Relaxed structures: Cmcm Y3Ge4(001) on Pnma Sb2S3(100)

6 cells of Y3Ge4(001) on 3 of Sb2S3(100), with [110] along [010]; the film is strained by +2.7% and −3.0% in the plane and +0.4% along its normal. The learned potential PET-MAD placed the film on the substrate, for up to three pairs of terminations. DFT then relaxed up to 6 Å on each side of the interface, with the rest of the substrate held and the rest of the film rigid, and the same atoms of each slab alone.

The interface (48 Ge, 72 S, 48 Sb and 36 Y atoms), relaxed in r2SCAN+rVV10:
204
Lattice="-11.5166 0 0 -3.8389 -11.2201 0 0 0 50.4" pbc="T T F"
S -14.405 -9.139 6.827
S -10.566 -9.139 6.827
S -6.727 -9.139 6.827
Sb -12.484 -10.792 7.517
Sb -8.645 -10.792 7.517
Sb -4.806 -10.792 7.517
S -12.484 -6.275 7.568
S -8.645 -6.275 7.568
S -4.806 -6.275 7.568
S -10.561 -1.448 8.644
S -6.722 -1.448 8.644
S -2.883 -1.448 8.644
Sb -10.565 -7.391 8.755
Sb -6.726 -7.391 8.755
Sb -2.887 -7.391 8.755
Sb -12.48 -3.622 9.505
Sb -8.642 -3.622 9.505
Sb -4.803 -3.622 9.505
S -12.481 -9.914 9.787
S -8.642 -9.914 9.787
S -4.803 -9.914 9.787
S -10.562 -4.971 10.539
S -6.724 -4.971 10.539
S -2.885 -4.971 10.539
Sb -10.568 -0.419 10.88
Sb -6.729 -0.419 10.88
Sb -2.89 -0.419 10.88
S -8.643 -2.197 11.555
S -4.805 -2.197 11.555
S -0.966 -2.197 11.555
S -10.557 -7.751 12.557
S -6.718 -7.751 12.557
S -2.879 -7.751 12.557
Sb -12.476 -5.997 13.21
Sb -8.637 -5.997 13.21
Sb -4.799 -5.997 13.21
S -12.476 -10.539 13.482
S -8.637 -10.539 13.482
S -4.799 -10.539 13.482
S -10.557 -4.241 14.33
S -6.718 -4.241 14.33
S -2.879 -4.241 14.33
Sb -14.396 -9.272 14.575
Sb -10.557 -9.272 14.575
Sb -6.718 -9.272 14.575
Sb -8.637 -1.948 15.231
Sb -4.799 -1.948 15.231
Sb -0.96 -1.948 15.231
S -12.476 -6.979 15.476
S -8.637 -6.979 15.476
S -4.799 -6.979 15.476
S -10.557 -0.681 16.324
S -6.718 -0.681 16.324
S -2.879 -0.681 16.324
Sb -10.557 -5.224 16.596
Sb -6.718 -5.224 16.596
Sb -2.879 -5.224 16.596
S -12.476 -3.47 17.248
S -8.637 -3.47 17.248
S -4.799 -3.47 17.248
S -14.396 -9.08 18.279
S -10.557 -9.08 18.279
S -6.718 -9.08 18.279
Sb -12.476 -10.834 18.931
Sb -8.637 -10.834 18.931
Sb -4.799 -10.834 18.931
S -12.476 -6.291 19.203
S -8.637 -6.291 19.203
S -4.799 -6.291 19.203
S -10.557 -1.369 20.052
S -6.718 -1.369 20.052
S -2.879 -1.369 20.052
Sb -10.557 -7.558 20.297
Sb -6.718 -7.558 20.297
Sb -2.879 -7.558 20.297
Sb -12.476 -3.662 20.952
Sb -8.637 -3.662 20.952
Sb -4.799 -3.662 20.952
S -12.476 -9.851 21.197
S -8.637 -9.851 21.197
S -4.799 -9.851 21.197
S -10.557 -4.929 22.046
S -6.718 -4.929 22.046
S -2.879 -4.929 22.046
Sb -10.557 -0.387 22.317
Sb -6.718 -0.387 22.317
Sb -2.879 -0.387 22.317
S -8.637 -2.14 22.97
S -4.799 -2.14 22.97
S -0.96 -2.14 22.97
S -10.35 -7.696 24.03
S -6.858 -7.646 23.966
S -2.985 -7.746 24.092
Sb -8.605 -5.88 24.589
Sb -4.638 -5.778 24.699
S -8.61 -10.636 24.843
Sb -12.558 -5.724 24.766
S -12.396 -10.382 25.083
S -5.095 -10.566 25.361
S -2.842 -4.392 25.794
S -6.651 -4.082 25.761
S -10.829 -4.04 25.833
Sb -10.495 -9.074 26.043
Sb -6.85 -8.956 26.038
Sb -4.569 -1.561 26.136
Sb -14.155 -8.949 26.209
S -12.329 -7.254 26.898
S -5.007 -7.036 26.886
S -8.684 -6.637 27.115
Sb -8.138 -1.346 27.229
Sb -1.826 -1.031 27.171
Sb -6.594 -5.232 27.862
Sb -10.438 -4.921 28.026
S -5.886 -0.621 28.042
S -13.108 -10.957 28.75
Sb -2.48 -5.526 28.831
S -8.615 -3.281 28.829
S -6.699 -10.831 28.91
S -4.159 -3.569 28.994
S -11.838 -2.74 29.447
Y -4.517 -1.305 30.494
Y -12.698 -9.06 30.832
Y -9.995 -1.411 30.801
Y -6.906 -8.977 30.885
Y -5.528 -5.005 30.902
Ge -8.294 -6.29 31.042
Y -11.482 -5.086 30.963
Ge -9.695 -9.97 31.14
Ge -3.911 -10.039 31.196
Ge -2.759 -6.454 31.229
Ge -7.062 -2.529 31.235
Ge -1.522 -2.467 31.334
Ge -8.152 -10.584 33.039
Ge -6.803 -6.816 33.043
Ge -13.873 -10.574 33.093
Y -9.783 -7.85 33.137
Ge -12.53 -6.86 33.063
Ge -11.235 -3.052 33.087
Ge -5.489 -3.001 33.114
Y -4.08 -7.917 33.246
Y -2.777 -4.18 33.249
Y -8.499 -4.138 33.172
Y -7.245 -0.374 33.206
Y -1.5 -0.327 33.246
Ge -1.325 -2.534 35.146
Ge -9.658 -9.979 35.174
Ge -3.898 -10.004 35.227
Ge -8.371 -6.275 35.156
Ge -2.607 -6.294 35.177
Ge -7.097 -2.539 35.183
Y -12.625 -8.909 35.341
Y -11.345 -5.17 35.344
Y -6.897 -8.906 35.35
Y -5.604 -5.171 35.355
Y -10.066 -1.431 35.362
Y -4.325 -1.417 35.382
Ge -10.239 -7.678 36.717
Ge -4.481 -7.678 36.717
Ge -8.959 -3.938 36.717
Ge -3.201 -3.938 36.717
Ge -7.68 -0.198 36.717
Ge -1.921 -0.198 36.717
Y -14.925 -10.19 38.101
Y -9.167 -10.19 38.101
Y -13.645 -6.45 38.101
Y -7.887 -6.45 38.101
Y -12.366 -2.71 38.101
Y -6.607 -2.71 38.101
Ge -12.132 -9.095 38.267
Ge -6.374 -9.095 38.267
Ge -10.852 -5.355 38.267
Ge -5.094 -5.355 38.267
Ge -9.573 -1.615 38.267
Ge -3.814 -1.615 38.267
Y -10.72 -7.501 40.229
Y -4.962 -7.501 40.229
Y -9.441 -3.761 40.229
Y -3.682 -3.761 40.229
Y -8.161 -0.021 40.229
Y -2.403 -0.021 40.229
Ge -13.752 -8.505 40.328
Ge -7.994 -8.505 40.328
Ge -12.473 -4.765 40.328
Ge -6.714 -4.765 40.328
Ge -11.193 -1.025 40.328
Ge -5.435 -1.025 40.328
Ge -12.14 -9.095 42.248
Ge -6.382 -9.095 42.248
Ge -10.86 -5.355 42.248
Ge -5.102 -5.355 42.248
Ge -9.581 -1.615 42.248
Ge -3.822 -1.615 42.248
Y -9.237 -10.163 42.492
Y -3.479 -10.163 42.492
Y -7.957 -6.423 42.492
Y -2.199 -6.423 42.492
Y -6.678 -2.683 42.492
Y -0.919 -2.683 42.492
Ge -12.093 -11.205 43.6
Ge -6.335 -11.205 43.6
Ge -10.814 -7.465 43.6
Ge -5.055 -7.465 43.6
Ge -9.534 -3.725 43.6
Ge -3.776 -3.725 43.6

The strained slab of Cmcm Y3Ge4(001) alone (48 Ge and 36 Y atoms), relaxed in r2SCAN+rVV10:
84
Lattice="-11.5166 0 0 -3.8389 -11.2201 0 0 0 25.6" pbc="T T F"
Ge -9.642 -10.044 6.558
Ge -3.884 -10.044 6.558
Y -12.655 -8.912 6.554
Y -6.896 -8.912 6.554
Ge -8.363 -6.304 6.558
Ge -2.604 -6.305 6.558
Y -11.375 -5.172 6.554
Y -5.617 -5.172 6.554
Ge -7.083 -2.564 6.558
Ge -1.325 -2.564 6.558
Y -10.096 -1.432 6.554
Y -4.337 -1.432 6.554
Ge -13.902 -10.576 8.573
Ge -8.144 -10.576 8.573
Y -9.826 -7.876 8.636
Y -4.068 -7.876 8.636
Ge -12.623 -6.836 8.573
Ge -6.864 -6.836 8.573
Y -8.547 -4.136 8.636
Y -2.788 -4.136 8.636
Ge -11.343 -3.096 8.573
Ge -5.585 -3.096 8.573
Y -7.267 -0.396 8.636
Y -1.509 -0.396 8.637
Ge -9.735 -9.991 10.657
Ge -3.977 -9.991 10.657
Ge -8.456 -6.251 10.657
Ge -2.697 -6.251 10.657
Ge -7.176 -2.511 10.657
Ge -1.418 -2.511 10.657
Y -12.712 -8.905 10.816
Y -6.954 -8.905 10.816
Y -11.432 -5.165 10.816
Y -5.674 -5.165 10.816
Y -10.153 -1.425 10.816
Y -4.394 -1.425 10.816
Ge -10.313 -7.666 12.179
Ge -4.555 -7.666 12.179
Ge -9.033 -3.926 12.179
Ge -3.275 -3.926 12.179
Ge -7.754 -0.186 12.179
Ge -1.995 -0.186 12.179
Y -9.241 -10.178 13.563
Y -3.482 -10.178 13.563
Y -7.961 -6.438 13.563
Y -2.203 -6.438 13.563
Y -6.682 -2.698 13.563
Y -0.923 -2.698 13.563
Ge -12.206 -9.083 13.729
Ge -6.448 -9.083 13.729
Ge -10.926 -5.343 13.729
Ge -5.168 -5.343 13.729
Ge -9.647 -1.603 13.729
Ge -3.888 -1.603 13.729
Y -10.794 -7.489 15.691
Y -5.036 -7.489 15.691
Y -9.515 -3.749 15.691
Y -3.756 -3.749 15.691
Y -8.235 -0.009 15.691
Y -2.477 -0.009 15.691
Ge -13.826 -8.493 15.79
Ge -8.068 -8.493 15.79
Ge -12.547 -4.753 15.79
Ge -6.788 -4.753 15.79
Ge -11.267 -1.013 15.79
Ge -5.509 -1.013 15.79
Ge -12.214 -9.083 17.71
Ge -6.456 -9.083 17.71
Ge -10.934 -5.343 17.71
Ge -5.176 -5.343 17.71
Ge -9.655 -1.603 17.71
Ge -3.896 -1.603 17.71
Y -9.311 -10.151 17.954
Y -3.553 -10.151 17.954
Y -8.031 -6.411 17.954
Y -2.273 -6.411 17.954
Y -6.752 -2.671 17.954
Y -0.994 -2.671 17.954
Ge -12.167 -11.193 19.062
Ge -6.409 -11.193 19.062
Ge -10.888 -7.453 19.062
Ge -5.129 -7.453 19.062
Ge -9.608 -3.713 19.062
Ge -3.85 -3.713 19.062

The interface (48 Ge, 72 S, 48 Sb and 36 Y atoms), relaxed in r2SCAN+rVV10:
204
Lattice="-11.5166 0 0 -3.8389 -11.2201 0 0 0 50.4" pbc="T T F"
S -14.405 -9.139 7.016
S -10.566 -9.139 7.016
S -6.727 -9.139 7.016
Sb -12.484 -10.792 7.706
Sb -8.645 -10.792 7.706
Sb -4.806 -10.792 7.706
S -12.484 -6.275 7.757
S -8.645 -6.275 7.757
S -4.806 -6.275 7.757
S -10.561 -1.448 8.833
S -6.722 -1.448 8.833
S -2.883 -1.448 8.833
Sb -10.565 -7.391 8.944
Sb -6.726 -7.391 8.944
Sb -2.887 -7.391 8.944
Sb -12.48 -3.622 9.694
Sb -8.642 -3.622 9.694
Sb -4.803 -3.622 9.694
S -12.481 -9.914 9.976
S -8.642 -9.914 9.976
S -4.803 -9.914 9.976
S -10.562 -4.971 10.728
S -6.724 -4.971 10.728
S -2.885 -4.971 10.728
Sb -10.568 -0.419 11.069
Sb -6.729 -0.419 11.069
Sb -2.89 -0.419 11.069
S -8.643 -2.197 11.744
S -4.805 -2.197 11.744
S -0.966 -2.197 11.744
S -10.557 -7.751 12.747
S -6.718 -7.751 12.747
S -2.879 -7.751 12.747
Sb -12.476 -5.997 13.399
Sb -8.637 -5.997 13.399
Sb -4.799 -5.997 13.399
S -12.476 -10.539 13.671
S -8.637 -10.539 13.671
S -4.799 -10.539 13.671
S -10.557 -4.241 14.519
S -6.718 -4.241 14.519
S -2.879 -4.241 14.519
Sb -14.396 -9.272 14.764
Sb -10.557 -9.272 14.764
Sb -6.718 -9.272 14.764
Sb -8.637 -1.948 15.42
Sb -4.799 -1.948 15.42
Sb -0.96 -1.948 15.42
S -12.476 -6.979 15.665
S -8.637 -6.979 15.665
S -4.799 -6.979 15.665
S -10.557 -0.681 16.513
S -6.718 -0.681 16.513
S -2.879 -0.681 16.513
Sb -10.557 -5.224 16.785
Sb -6.718 -5.224 16.785
Sb -2.879 -5.224 16.785
S -12.476 -3.47 17.437
S -8.637 -3.47 17.437
S -4.799 -3.47 17.437
S -14.396 -9.08 18.468
S -10.557 -9.08 18.468
S -6.718 -9.08 18.468
Sb -12.476 -10.834 19.12
Sb -8.637 -10.834 19.12
Sb -4.799 -10.834 19.12
S -12.476 -6.291 19.392
S -8.637 -6.291 19.392
S -4.799 -6.291 19.392
S -10.557 -1.369 20.241
S -6.718 -1.369 20.241
S -2.879 -1.369 20.241
Sb -10.557 -7.558 20.486
Sb -6.718 -7.558 20.486
Sb -2.879 -7.558 20.486
Sb -12.476 -3.662 21.142
Sb -8.637 -3.662 21.142
Sb -4.799 -3.662 21.142
S -12.476 -9.851 21.386
S -8.637 -9.851 21.386
S -4.799 -9.851 21.386
S -10.557 -4.929 22.235
S -6.718 -4.929 22.235
S -2.879 -4.929 22.235
Sb -10.557 -0.387 22.507
Sb -6.718 -0.387 22.507
Sb -2.879 -0.387 22.507
S -8.637 -2.14 23.159
S -4.799 -2.14 23.159
S -0.96 -2.14 23.159
S -2.787 -7.784 24.018
S -6.527 -7.778 24.179
S -10.671 -7.658 24.243
Sb -4.645 -6.161 24.697
Sb -12.129 -5.709 24.896
Sb -8.546 -5.733 24.92
S -4.712 -10.535 25.137
S -8.691 -10.372 25.162
S -12.382 -10.732 25.299
S -10.357 -4.206 25.847
S -6.728 -4.321 26.008
Sb -14.271 -9.189 26.052
S -2.982 -3.809 26.1
Sb -10.625 -9.203 26.208
Sb -6.806 -9.106 26.266
Sb -4.705 -2.116 26.819
Sb -0.859 -1.292 26.897
S -8.543 -7.127 27.047
S -4.496 -6.989 27.07
S -12.518 -6.759 27.182
S -2.986 -0.657 27.927
Sb -6.578 -5.531 28.18
Sb -2.898 -5.197 28.249
S -15.093 -10.912 28.52
Sb -10.64 -5.284 28.568
S -12.279 -3.376 28.782
Sb -9.062 -1.267 28.803
S -4.942 -3.579 28.901
S -6.615 -0.622 29.126
S -8.301 -4.194 29.453
Ge -6.633 -9.03 30.91
Ge -12.374 -9.138 31.075
Ge -5.083 -5.429 31.108
Y -6.686 -2.649 31.122
Ge -3.831 -1.668 31.114
Y -9.412 -10.261 31.167
Y -3.656 -10.156 31.18
Y -8.055 -6.339 31.29
Ge -11.101 -5.37 31.252
Y -1.071 -2.648 31.329
Ge -9.725 -1.619 31.305
Y -2.317 -6.52 31.395
Ge -6.217 -11.204 32.278
Ge -10.686 -7.654 32.272
Ge -4.953 -7.662 32.341
Ge -3.501 -3.867 32.542
Ge -8.013 -0.081 32.508
Ge -8.807 -4.028 33.016
Y -7.031 -8.918 34.024
Y -5.741 -5.167 34.027
Y -12.771 -8.932 34.085
Y -11.453 -5.185 34.074
Y -10.17 -1.436 34.1
Y -4.432 -1.411 34.057
Ge -4.032 -10.064 34.236
Ge -9.772 -10.016 34.246
Ge -7.154 -2.465 34.236
Ge -8.52 -6.355 34.261
Ge -2.734 -6.31 34.291
Ge -1.408 -2.544 34.283
Ge -14.002 -10.573 36.228
Ge -8.243 -10.573 36.228
Y -9.957 -7.871 36.228
Y -4.199 -7.871 36.228
Ge -12.722 -6.833 36.228
Ge -6.964 -6.833 36.228
Y -8.678 -4.131 36.228
Y -2.919 -4.131 36.228
Ge -11.442 -3.093 36.228
Ge -5.684 -3.093 36.228
Y -7.398 -0.391 36.228
Y -1.64 -0.391 36.228
Ge -9.82 -10.023 38.247
Ge -4.062 -10.023 38.247
Ge -8.541 -6.283 38.247
Ge -2.783 -6.283 38.247
Ge -7.261 -2.542 38.247
Ge -1.503 -2.542 38.247
Y -12.785 -8.931 38.416
Y -7.027 -8.931 38.416
Y -11.505 -5.191 38.416
Y -5.747 -5.191 38.416
Y -10.226 -1.451 38.416
Y -4.468 -1.451 38.416
Ge -10.422 -7.688 39.791
Ge -4.663 -7.688 39.791
Ge -9.142 -3.948 39.791
Ge -3.384 -3.948 39.791
Ge -7.862 -0.208 39.791
Ge -2.104 -0.208 39.791
Y -9.388 -10.161 41.187
Y -3.629 -10.161 41.187
Y -8.108 -6.421 41.187
Y -2.35 -6.421 41.187
Y -6.828 -2.681 41.187
Y -1.07 -2.681 41.187
Ge -12.345 -9.078 41.343
Ge -6.587 -9.078 41.343
Ge -11.066 -5.338 41.343
Ge -5.307 -5.338 41.343
Ge -9.786 -1.598 41.343
Ge -4.028 -1.598 41.343
Y -12.261 -11.204 43.341
Y -6.503 -11.204 43.341
Y -10.982 -7.464 43.341
Y -5.223 -7.464 43.341
Y -9.702 -3.724 43.341
Y -3.944 -3.724 43.341
Ge -13.772 -8.562 43.417
Ge -8.014 -8.562 43.417
Ge -12.492 -4.822 43.417
Ge -6.734 -4.822 43.417
Ge -11.213 -1.082 43.417
Ge -5.455 -1.082 43.417

The strained slab of Cmcm Y3Ge4(001) alone (48 Ge and 36 Y atoms), relaxed in r2SCAN+rVV10:
84
Lattice="-11.5166 0 0 -3.8389 -11.2201 0 0 0 25.6" pbc="T T F"
Ge -12.645 -8.937 6.536
Ge -6.886 -8.936 6.537
Ge -11.367 -5.196 6.537
Ge -5.607 -5.197 6.537
Ge -10.085 -1.456 6.537
Ge -4.328 -1.456 6.536
Y -9.54 -10.077 7.073
Y -3.782 -10.077 7.073
Y -8.261 -6.337 7.074
Y -2.502 -6.337 7.073
Y -6.981 -2.597 7.073
Y -1.223 -2.597 7.073
Ge -12.236 -11.178 7.656
Ge -6.478 -11.178 7.655
Ge -10.957 -7.438 7.654
Ge -5.198 -7.438 7.656
Ge -9.677 -3.698 7.654
Ge -3.919 -3.698 7.654
Y -12.731 -8.911 9.674
Y -6.972 -8.911 9.674
Y -11.451 -5.171 9.674
Y -5.693 -5.171 9.674
Y -10.171 -1.431 9.674
Y -4.413 -1.431 9.674
Ge -9.736 -10.03 9.962
Ge -3.978 -10.03 9.962
Ge -8.456 -6.29 9.962
Ge -2.698 -6.29 9.962
Ge -7.177 -2.55 9.962
Ge -1.419 -2.55 9.962
Ge -13.955 -10.57 11.884
Ge -8.197 -10.57 11.884
Y -9.911 -7.868 11.883
Y -4.152 -7.868 11.883
Ge -12.675 -6.83 11.884
Ge -6.917 -6.83 11.884
Y -8.631 -4.128 11.883
Y -2.873 -4.128 11.883
Ge -11.396 -3.09 11.884
Ge -5.637 -3.09 11.884
Y -7.351 -0.388 11.883
Y -1.593 -0.388 11.883
Ge -9.774 -10.02 13.903
Ge -4.016 -10.02 13.903
Ge -8.494 -6.28 13.903
Ge -2.736 -6.28 13.903
Ge -7.215 -2.54 13.903
Ge -1.456 -2.54 13.903
Y -12.738 -8.928 14.072
Y -6.98 -8.928 14.072
Y -11.459 -5.188 14.072
Y -5.7 -5.188 14.072
Y -10.179 -1.448 14.072
Y -4.421 -1.448 14.072
Ge -10.375 -7.685 15.446
Ge -4.617 -7.685 15.446
Ge -9.095 -3.945 15.446
Ge -3.337 -3.945 15.446
Ge -7.816 -0.205 15.446
Ge -2.058 -0.205 15.446
Y -9.341 -10.159 16.843
Y -3.583 -10.159 16.843
Y -8.061 -6.419 16.843
Y -2.303 -6.419 16.843
Y -6.782 -2.679 16.843
Y -1.023 -2.679 16.843
Ge -12.299 -9.075 16.999
Ge -6.54 -9.075 16.999
Ge -11.019 -5.335 16.999
Ge -5.261 -5.335 16.999
Ge -9.739 -1.595 16.999
Ge -3.981 -1.595 16.999
Y -12.215 -11.201 18.997
Y -6.456 -11.201 18.997
Y -10.935 -7.461 18.997
Y -5.177 -7.461 18.997
Y -9.655 -3.721 18.997
Y -3.897 -3.721 18.997
Ge -13.725 -8.559 19.072
Ge -7.967 -8.559 19.072
Ge -12.446 -4.819 19.072
Ge -6.687 -4.819 19.072
Ge -11.166 -1.079 19.072
Ge -5.408 -1.079 19.072

The interface (48 Ge, 72 S, 48 Sb and 36 Y atoms), relaxed in r2SCAN+rVV10:
204
Lattice="-11.5166 0 0 -3.8389 -11.2201 0 0 0 50.4" pbc="T T F"
S -14.405 -9.139 7.17
S -10.566 -9.139 7.17
S -6.727 -9.139 7.17
Sb -12.484 -10.792 7.86
Sb -8.645 -10.792 7.86
Sb -4.806 -10.792 7.86
S -12.484 -6.275 7.911
S -8.645 -6.275 7.911
S -4.806 -6.275 7.911
S -10.561 -1.448 8.987
S -6.722 -1.448 8.987
S -2.883 -1.448 8.987
Sb -10.565 -7.391 9.098
Sb -6.726 -7.391 9.098
Sb -2.887 -7.391 9.098
Sb -12.48 -3.622 9.848
Sb -8.642 -3.622 9.848
Sb -4.803 -3.622 9.848
S -12.481 -9.914 10.13
S -8.642 -9.914 10.13
S -4.803 -9.914 10.13
S -10.562 -4.971 10.882
S -6.724 -4.971 10.882
S -2.885 -4.971 10.882
Sb -10.568 -0.419 11.223
Sb -6.729 -0.419 11.223
Sb -2.89 -0.419 11.223
S -8.643 -2.197 11.899
S -4.805 -2.197 11.899
S -0.966 -2.197 11.899
S -10.557 -7.751 12.901
S -6.718 -7.751 12.901
S -2.879 -7.751 12.901
Sb -12.476 -5.997 13.553
Sb -8.637 -5.997 13.553
Sb -4.799 -5.997 13.553
S -12.476 -10.539 13.825
S -8.637 -10.539 13.825
S -4.799 -10.539 13.825
S -10.557 -4.241 14.673
S -6.718 -4.241 14.673
S -2.879 -4.241 14.673
Sb -14.396 -9.272 14.918
Sb -10.557 -9.272 14.918
Sb -6.718 -9.272 14.918
Sb -8.637 -1.948 15.574
Sb -4.799 -1.948 15.574
Sb -0.96 -1.948 15.574
S -12.476 -6.979 15.819
S -8.637 -6.979 15.819
S -4.799 -6.979 15.819
S -10.557 -0.681 16.667
S -6.718 -0.681 16.667
S -2.879 -0.681 16.667
Sb -10.557 -5.224 16.939
Sb -6.718 -5.224 16.939
Sb -2.879 -5.224 16.939
S -12.476 -3.47 17.591
S -8.637 -3.47 17.591
S -4.799 -3.47 17.591
S -14.396 -9.08 18.622
S -10.557 -9.08 18.622
S -6.718 -9.08 18.622
Sb -12.476 -10.834 19.275
Sb -8.637 -10.834 19.275
Sb -4.799 -10.834 19.275
S -12.476 -6.291 19.546
S -8.637 -6.291 19.546
S -4.799 -6.291 19.546
S -10.557 -1.369 20.395
S -6.718 -1.369 20.395
S -2.879 -1.369 20.395
Sb -10.557 -7.558 20.64
Sb -6.718 -7.558 20.64
Sb -2.879 -7.558 20.64
Sb -12.476 -3.662 21.295
Sb -8.637 -3.662 21.295
Sb -4.799 -3.662 21.295
S -12.476 -9.851 21.54
S -8.637 -9.851 21.54
S -4.799 -9.851 21.54
S -10.557 -4.929 22.389
S -6.718 -4.929 22.389
S -2.879 -4.929 22.389
Sb -10.557 -0.387 22.661
Sb -6.718 -0.387 22.661
Sb -2.879 -0.387 22.661
S -8.637 -2.14 23.313
S -4.799 -2.14 23.313
S -0.96 -2.14 23.313
S -10.687 -7.751 24.309
S -6.57 -7.829 24.326
S -2.924 -7.74 24.379
Sb -4.806 -5.997 24.933
Sb -8.715 -5.949 24.896
Sb -12.465 -5.767 25.064
S -12.551 -10.514 25.345
S -8.629 -10.543 25.338
S -4.74 -10.661 25.433
S -10.49 -4.242 25.831
S -6.857 -4.341 26.055
S -2.831 -4.106 26.118
Sb -14.404 -9.183 26.382
Sb -6.735 -9.226 26.378
Sb -10.555 -9.096 26.371
Sb -4.867 -1.784 26.925
S -8.647 -7.192 27.079
Sb -8.668 -1.49 27.109
Sb -0.888 -1.654 27.217
S -12.461 -6.898 27.34
S -4.75 -6.877 27.302
S -2.977 -0.698 28.215
S -6.654 -0.532 28.213
Sb -6.702 -5.384 28.291
Sb -10.461 -5.222 28.318
Sb -2.914 -5.202 28.418
S -10.546 -0.375 28.526
S -8.554 -3.388 28.902
S -5.053 -3.615 28.971
S -12.206 -3.571 29.116
Ge -5.714 -10.049 30.706
Ge -11.786 -9.914 30.809
Ge -4.483 -6.373 30.839
Ge -10.519 -6.218 30.995
Ge -9.16 -2.505 30.98
Ge -3.145 -2.509 30.969
Y -14.308 -11.133 31.508
Ge -9.941 -8.533 31.707
Y -5.86 -3.637 31.819
Ge -7.349 -0.988 31.804
Y -8.429 -11.154 31.919
Y -7.174 -7.448 31.902
Y -11.762 -3.659 31.863
Y -13.005 -7.413 31.966
Ge -8.642 -4.815 31.977
Ge -4.296 -8.516 32.071
Ge -2.996 -4.745 32.118
Ge -1.675 -0.94 32.137
Y -11.435 -10.104 34.043
Ge -14.223 -9.088 34.034
Ge -8.46 -9.066 34.039
Ge -11.597 -1.558 34.026
Ge -5.901 -1.589 34.042
Y -5.709 -10.06 34.15
Y -10.156 -6.361 34.104
Y -4.434 -6.347 34.134
Ge -12.939 -5.309 34.087
Ge -7.159 -5.309 34.052
Y -8.844 -2.61 34.112
Y -3.148 -2.575 34.175
Ge -10.003 -8.494 36.08
Ge -4.245 -8.494 36.08
Ge -8.724 -4.754 36.08
Ge -2.966 -4.754 36.08
Ge -7.444 -1.014 36.08
Ge -1.686 -1.014 36.08
Y -14.248 -11.143 36.249
Y -8.489 -11.143 36.249
Y -12.968 -7.403 36.249
Y -7.21 -7.403 36.249
Y -11.688 -3.663 36.249
Y -5.93 -3.663 36.249
Ge -11.882 -9.912 37.624
Ge -6.124 -9.912 37.624
Ge -10.603 -6.172 37.624
Ge -4.845 -6.172 37.624
Ge -9.323 -2.432 37.624
Ge -3.565 -2.432 37.624
Y -9.538 -8.658 39.016
Y -3.78 -8.658 39.016
Y -8.258 -4.918 39.016
Y -2.5 -4.918 39.016
Y -6.979 -1.178 39.016
Y -1.22 -1.178 39.016
Ge -12.494 -7.576 39.147
Ge -6.736 -7.576 39.147
Ge -11.215 -3.836 39.147
Ge -5.456 -3.836 39.147
Ge -9.935 -0.096 39.147
Ge -4.177 -0.096 39.147
Ge -9.621 -10.73 41.22
Ge -3.863 -10.73 41.22
Y -12.418 -9.694 41.197
Y -6.66 -9.694 41.197
Ge -8.341 -6.99 41.22
Ge -2.583 -6.99 41.22
Y -11.138 -5.954 41.197
Y -5.38 -5.954 41.197
Ge -7.062 -3.25 41.22
Ge -1.304 -3.25 41.22
Y -9.858 -2.214 41.197
Y -4.1 -2.214 41.197
Y -9.521 -8.672 43.267
Y -3.763 -8.672 43.267
Ge -12.582 -7.526 43.256
Ge -6.824 -7.526 43.256
Y -8.241 -4.932 43.267
Y -2.483 -4.932 43.267
Ge -11.302 -3.786 43.256
Ge -5.544 -3.786 43.256
Y -6.962 -1.192 43.267
Y -1.203 -1.192 43.267
Ge -10.023 -0.046 43.256
Ge -4.264 -0.046 43.256

The strained slab of Cmcm Y3Ge4(001) alone (48 Ge and 36 Y atoms), relaxed in r2SCAN+rVV10:
84
Lattice="-11.5166 0 0 -3.8389 -11.2201 0 0 0 25.6" pbc="T T F"
Ge -5.583 -10.134 6.54
Ge -4.304 -6.394 6.54
Ge -3.025 -2.654 6.54
Ge -11.759 -9.962 6.703
Ge -10.48 -6.222 6.704
Ge -9.201 -2.482 6.704
Ge -9.917 -8.519 7.524
Ge -8.637 -4.779 7.524
Ge -7.358 -1.039 7.524
Y -8.449 -11.154 7.699
Y -14.294 -11.141 7.689
Y -13.015 -7.401 7.689
Y -7.17 -7.414 7.699
Y -11.735 -3.661 7.688
Y -5.89 -3.674 7.699
Ge -4.356 -8.469 7.951
Ge -3.076 -4.729 7.951
Ge -1.796 -0.989 7.951
Ge -14.243 -9.053 9.837
Ge -8.502 -9.038 9.81
Ge -12.963 -5.312 9.837
Ge -7.223 -5.298 9.81
Ge -11.684 -1.572 9.837
Ge -5.943 -1.558 9.81
Y -11.448 -10.084 9.87
Y -5.763 -10.063 9.946
Y -10.169 -6.344 9.871
Y -4.484 -6.323 9.946
Y -8.889 -2.604 9.871
Y -3.204 -2.583 9.946
Ge -10.044 -8.484 11.866
Ge -4.286 -8.484 11.866
Ge -8.765 -4.744 11.866
Ge -3.007 -4.744 11.866
Ge -7.485 -1.004 11.866
Ge -1.727 -1.004 11.866
Y -14.289 -11.133 12.035
Y -8.53 -11.133 12.035
Y -13.009 -7.393 12.035
Y -7.251 -7.393 12.035
Y -11.729 -3.653 12.035
Y -5.971 -3.653 12.035
Ge -11.924 -9.902 13.41
Ge -6.165 -9.902 13.41
Ge -10.644 -6.162 13.41
Ge -4.886 -6.162 13.41
Ge -9.364 -2.422 13.41
Ge -3.606 -2.422 13.41
Y -9.579 -8.648 14.802
Y -3.821 -8.648 14.802
Y -8.299 -4.908 14.802
Y -2.541 -4.908 14.802
Y -7.02 -1.168 14.802
Y -1.261 -1.168 14.802
Ge -12.535 -7.566 14.933
Ge -6.777 -7.566 14.933
Ge -11.256 -3.826 14.933
Ge -5.498 -3.826 14.933
Ge -9.976 -0.086 14.933
Ge -4.218 -0.086 14.933
Ge -9.662 -10.72 17.006
Ge -3.904 -10.72 17.006
Y -12.459 -9.684 16.982
Y -6.701 -9.684 16.982
Ge -8.383 -6.981 17.006
Ge -2.624 -6.981 17.006
Y -11.179 -5.944 16.982
Y -5.421 -5.944 16.982
Ge -7.103 -3.24 17.006
Ge -1.345 -3.24 17.006
Y -9.9 -2.204 16.982
Y -4.141 -2.204 16.982
Ge -12.623 -7.516 19.041
Ge -6.865 -7.516 19.041
Ge -11.343 -3.776 19.041
Ge -5.585 -3.776 19.041
Ge -10.064 -0.036 19.041
Ge -4.306 -0.036 19.041
Y -9.562 -8.662 19.052
Y -3.804 -8.662 19.052
Y -8.282 -4.922 19.052
Y -2.524 -4.922 19.052
Y -7.003 -1.182 19.052
Y -1.244 -1.182 19.052
